Relaxed structures from a DFT study of Ru(tmm)(CO)3 adsorbed on Ru(10-11)

They can include metastable forms and reference structures, such as a clean host or a free molecule. Learned potentials proposed many of the starting structures, and made any amorphous part.

A slab (C7H6O3Ru97), relaxed in rev-vdW-DF2 with the first 48 atoms held:
113
Lattice="12.7002 0 0 -2.2867 12.4927 0 0 0 25" pbc="T T F"
Ru -0.196 1.928 6
Ru 6.154 1.928 6
Ru 1.54 4.01 6
Ru 7.89 4.01 6
Ru 3.275 6.092 6
Ru 9.625 6.092 6
Ru -1.339 8.174 6
Ru 5.011 8.174 6
Ru 0.396 10.256 6
Ru 6.746 10.256 6
Ru 2.132 12.338 6
Ru 8.482 12.338 6
Ru 2.401 1.528 6.343
Ru 8.751 1.528 6.343
Ru 4.136 3.61 6.343
Ru 10.486 3.61 6.343
Ru -0.478 5.692 6.343
Ru 5.872 5.692 6.343
Ru 1.257 7.774 6.343
Ru 7.607 7.774 6.343
Ru 2.993 9.856 6.343
Ru 9.343 9.856 6.343
Ru -1.622 11.938 6.343
Ru 4.728 11.938 6.343
Ru 4.419 1.61 8.058
Ru 10.769 1.61 8.058
Ru -0.196 3.692 8.058
Ru 6.154 3.692 8.058
Ru 1.54 5.774 8.058
Ru 7.89 5.774 8.058
Ru 3.275 7.856 8.058
Ru 9.625 7.856 8.058
Ru -1.339 9.939 8.058
Ru 5.011 9.939 8.058
Ru 0.396 12.021 8.058
Ru 6.746 12.021 8.058
Ru 0.665 1.21 8.401
Ru 7.015 1.21 8.401
Ru 2.401 3.292 8.401
Ru 8.751 3.292 8.401
Ru 4.136 5.374 8.401
Ru 10.486 5.374 8.401
Ru -0.478 7.456 8.401
Ru 5.872 7.456 8.401
Ru 1.257 9.539 8.401
Ru 7.607 9.539 8.401
Ru 2.993 11.621 8.401
Ru 9.343 11.621 8.401
Ru 4.416 3.377 10.144
Ru 1.531 7.561 10.102
Ru 3.27 9.62 10.131
Ru 5.01 11.7 10.148
Ru 2.674 1.3 10.151
Ru 9.03 1.3 10.155
Ru 10.755 3.385 10.158
Ru -0.198 5.473 10.152
Ru 6.143 5.465 10.155
Ru 7.863 7.553 10.161
Ru 9.618 9.625 10.15
Ru -1.35 11.71 10.155
Ru 5.27 0.903 10.482
Ru 11.624 0.914 10.495
Ru 0.658 2.998 10.496
Ru 6.992 2.987 10.481
Ru 2.417 5.07 10.468
Ru 8.754 5.054 10.494
Ru 4.126 7.146 10.483
Ru 10.464 7.128 10.479
Ru -0.484 9.226 10.469
Ru 5.858 9.224 10.495
Ru 1.251 11.323 10.476
Ru 7.609 11.312 10.482
Ru 0.971 0.939 12.144
Ru 7.34 0.938 12.133
Ru 9.037 3.03 12.142
Ru -0.198 7.249 12.124
Ru 1.561 9.281 12.125
Ru 7.92 9.304 12.146
Ru 3.32 11.347 12.132
Ru 9.657 11.36 12.148
Ru 2.733 3.027 12.197
Ru 10.759 5.144 12.176
Ru 6.181 7.221 12.189
Ru 4.44 5.135 12.258
Ru 3.538 0.507 12.418
Ru 9.886 0.575 12.428
Ru 0.625 4.727 12.448
Ru 7.057 4.75 12.427
Ru 8.741 6.841 12.422
Ru 10.475 8.907 12.431
Ru -0.487 10.977 12.425
Ru 5.884 11.005 12.431
Ru 5.372 2.601 12.473
Ru 11.644 2.629 12.453
Ru 2.349 6.815 12.456
Ru 4.13 8.966 12.507
C 3.954 6.591 13.6
C 3.803 3.274 13.931
O 4.788 7.501 14.015
C -0.562 4.309 14.184
H 11.75 3.262 14.41
Ru 2.705 4.927 14.385
H 11.287 5.004 14.399
O 4.618 2.561 14.546
C 0.586 4.584 15.104
H 0.485 6.767 15.09
H 1.316 2.533 15.182
C 0.979 5.896 15.526
C 1.454 3.542 15.579
C 3.792 5.225 15.914
H 1.337 6.025 16.548
H 1.798 3.59 16.614
O 4.456 5.401 16.838

A slab (C7H6O3Ru97), relaxed in rev-vdW-DF2 with the first 48 atoms held:
113
Lattice="12.7002 0 0 -2.2867 12.4927 0 0 0 25" pbc="T T F"
Ru -0.196 1.928 6
Ru 6.154 1.928 6
Ru 1.54 4.01 6
Ru 7.89 4.01 6
Ru 3.275 6.092 6
Ru 9.625 6.092 6
Ru -1.339 8.174 6
Ru 5.011 8.174 6
Ru 0.396 10.256 6
Ru 6.746 10.256 6
Ru 2.132 12.338 6
Ru 8.482 12.338 6
Ru 2.401 1.528 6.343
Ru 8.751 1.528 6.343
Ru 4.136 3.61 6.343
Ru 10.486 3.61 6.343
Ru -0.478 5.692 6.343
Ru 5.872 5.692 6.343
Ru 1.257 7.774 6.343
Ru 7.607 7.774 6.343
Ru 2.993 9.856 6.343
Ru 9.343 9.856 6.343
Ru -1.622 11.938 6.343
Ru 4.728 11.938 6.343
Ru 4.419 1.61 8.058
Ru 10.769 1.61 8.058
Ru -0.196 3.692 8.058
Ru 6.154 3.692 8.058
Ru 1.54 5.774 8.058
Ru 7.89 5.774 8.058
Ru 3.275 7.856 8.058
Ru 9.625 7.856 8.058
Ru -1.339 9.939 8.058
Ru 5.011 9.939 8.058
Ru 0.396 12.021 8.058
Ru 6.746 12.021 8.058
Ru 0.665 1.21 8.401
Ru 7.015 1.21 8.401
Ru 2.401 3.292 8.401
Ru 8.751 3.292 8.401
Ru 4.136 5.374 8.401
Ru 10.486 5.374 8.401
Ru -0.478 7.456 8.401
Ru 5.872 7.456 8.401
Ru 1.257 9.539 8.401
Ru 7.607 9.539 8.401
Ru 2.993 11.621 8.401
Ru 9.343 11.621 8.401
Ru 4.416 3.368 10.139
Ru -0.191 5.464 10.136
Ru 6.159 5.452 10.068
Ru 1.521 7.549 10.122
Ru 7.896 7.542 10.139
Ru 3.261 9.637 10.122
Ru 5.005 11.697 10.136
Ru 2.672 1.308 10.165
Ru 9.029 1.291 10.154
Ru 10.769 3.379 10.154
Ru 9.608 9.629 10.165
Ru -1.349 11.711 10.156
Ru 5.271 0.9 10.476
Ru 11.627 0.895 10.482
Ru 0.665 2.987 10.5
Ru 7.004 2.995 10.485
Ru 2.396 5.066 10.478
Ru 8.729 5.064 10.485
Ru 4.139 7.136 10.474
Ru 10.477 7.146 10.476
Ru -0.496 9.222 10.475
Ru 5.862 9.223 10.478
Ru 1.253 11.32 10.475
Ru 7.595 11.3 10.5
Ru 7.341 0.925 12.134
Ru 9.043 3.049 12.14
Ru 10.825 5.105 12.134
Ru -0.153 7.207 12.134
Ru 1.525 9.316 12.133
Ru 3.297 11.346 12.134
Ru 0.97 0.94 12.151
Ru 2.699 3.037 12.19
Ru 4.485 5.093 12.177
Ru 6.211 7.164 12.177
Ru 7.912 9.291 12.19
Ru 9.664 11.37 12.151
Ru 3.554 0.57 12.425
Ru 9.903 0.603 12.428
Ru 5.293 2.603 12.424
Ru 11.604 2.643 12.428
Ru 8.806 6.817 12.424
Ru 10.493 8.894 12.425
Ru -0.488 10.993 12.433
Ru 0.64 4.741 12.514
Ru 2.43 6.848 12.486
Ru 4.115 8.869 12.486
Ru 5.866 11.009 12.514
Ru 7.053 4.708 12.574
C 3.074 5.334 13.607
C 5.72 8.509 13.607
O 2.289 4.355 13.986
O 6.542 9.457 13.986
Ru 4.578 6.771 14.368
C 7.086 4.678 14.723
H 6.961 3.613 14.969
H 8.112 4.991 14.97
H 4.466 4.062 15.438
C 6.095 5.506 15.448
H 7.222 7.368 15.435
C 3.489 7.678 15.613
C 4.785 5.048 15.785
C 6.31 6.877 15.783
O 2.813 8.241 16.363
H 4.33 5.374 16.721
H 5.908 7.267 16.72

A slab (C7H6O3Ru97), relaxed in rev-vdW-DF2 with the first 48 atoms held:
113
Lattice="12.7002 0 0 -2.2867 12.4927 0 0 0 25" pbc="T T F"
Ru -0.196 1.928 6
Ru 6.154 1.928 6
Ru 1.54 4.01 6
Ru 7.89 4.01 6
Ru 3.275 6.092 6
Ru 9.625 6.092 6
Ru -1.339 8.174 6
Ru 5.011 8.174 6
Ru 0.396 10.256 6
Ru 6.746 10.256 6
Ru 2.132 12.338 6
Ru 8.482 12.338 6
Ru 2.401 1.528 6.343
Ru 8.751 1.528 6.343
Ru 4.136 3.61 6.343
Ru 10.486 3.61 6.343
Ru -0.478 5.692 6.343
Ru 5.872 5.692 6.343
Ru 1.257 7.774 6.343
Ru 7.607 7.774 6.343
Ru 2.993 9.856 6.343
Ru 9.343 9.856 6.343
Ru -1.622 11.938 6.343
Ru 4.728 11.938 6.343
Ru 4.419 1.61 8.058
Ru 10.769 1.61 8.058
Ru -0.196 3.692 8.058
Ru 6.154 3.692 8.058
Ru 1.54 5.774 8.058
Ru 7.89 5.774 8.058
Ru 3.275 7.856 8.058
Ru 9.625 7.856 8.058
Ru -1.339 9.939 8.058
Ru 5.011 9.939 8.058
Ru 0.396 12.021 8.058
Ru 6.746 12.021 8.058
Ru 0.665 1.21 8.401
Ru 7.015 1.21 8.401
Ru 2.401 3.292 8.401
Ru 8.751 3.292 8.401
Ru 4.136 5.374 8.401
Ru 10.486 5.374 8.401
Ru -0.478 7.456 8.401
Ru 5.872 7.456 8.401
Ru 1.257 9.539 8.401
Ru 7.607 9.539 8.401
Ru 2.993 11.621 8.401
Ru 9.343 11.621 8.401
Ru 2.687 1.301 10.133
Ru 9.05 1.292 10.085
Ru 4.395 3.386 10.118
Ru 10.77 3.379 10.142
Ru 6.138 5.477 10.124
Ru 7.88 7.534 10.14
Ru -0.215 5.464 10.168
Ru 1.529 7.548 10.156
Ru 3.265 9.639 10.167
Ru 9.62 9.618 10.152
Ru -1.337 11.704 10.154
Ru 5.004 11.695 10.15
Ru 5.273 0.896 10.472
Ru 11.629 0.904 10.459
Ru 0.653 2.986 10.476
Ru 7.012 2.979 10.467
Ru 2.381 5.062 10.473
Ru 8.736 5.058 10.482
Ru 10.472 7.134 10.501
Ru 4.131 7.164 10.475
Ru -0.483 9.219 10.482
Ru 5.863 9.244 10.497
Ru 1.257 11.317 10.498
Ru 7.593 11.326 10.485
Ru 0.998 0.942 12.133
Ru 7.312 0.963 12.143
Ru 2.723 3.045 12.132
Ru 4.398 5.157 12.133
Ru 6.17 7.183 12.137
Ru 7.942 9.248 12.137
Ru 9.643 11.372 12.128
Ru 9.067 3.003 12.185
Ru 10.793 5.123 12.191
Ru -0.16 7.201 12.153
Ru 1.558 9.271 12.152
Ru 3.295 11.366 12.189
Ru 11.664 2.635 12.422
Ru 0.672 4.728 12.429
Ru 2.389 6.832 12.433
Ru 4.132 8.891 12.431
Ru 10.496 8.928 12.428
Ru -0.501 10.971 12.428
Ru 9.917 0.549 12.499
Ru 3.512 0.574 12.511
Ru 5.286 2.698 12.489
Ru 6.992 4.708 12.494
Ru 8.744 6.841 12.515
Ru 5.927 10.952 12.464
C 5.927 1.184 13.604
C 8.6 4.349 13.614
O 5.147 0.187 13.968
O 9.417 5.283 14.014
Ru 7.42 2.582 14.372
H 6.39 11.544 14.544
C 7.033 12.471 14.474
H 8.021 12.174 14.87
H 10.248 2.565 15.065
C 8.709 1.042 15.327
C 9.309 2.314 15.566
H 6.802 0.045 15.685
C 6.55 3.653 15.663
C 7.402 0.932 15.891
O 5.999 4.308 16.44
H 9.139 2.813 16.522
H 7.203 1.408 16.852
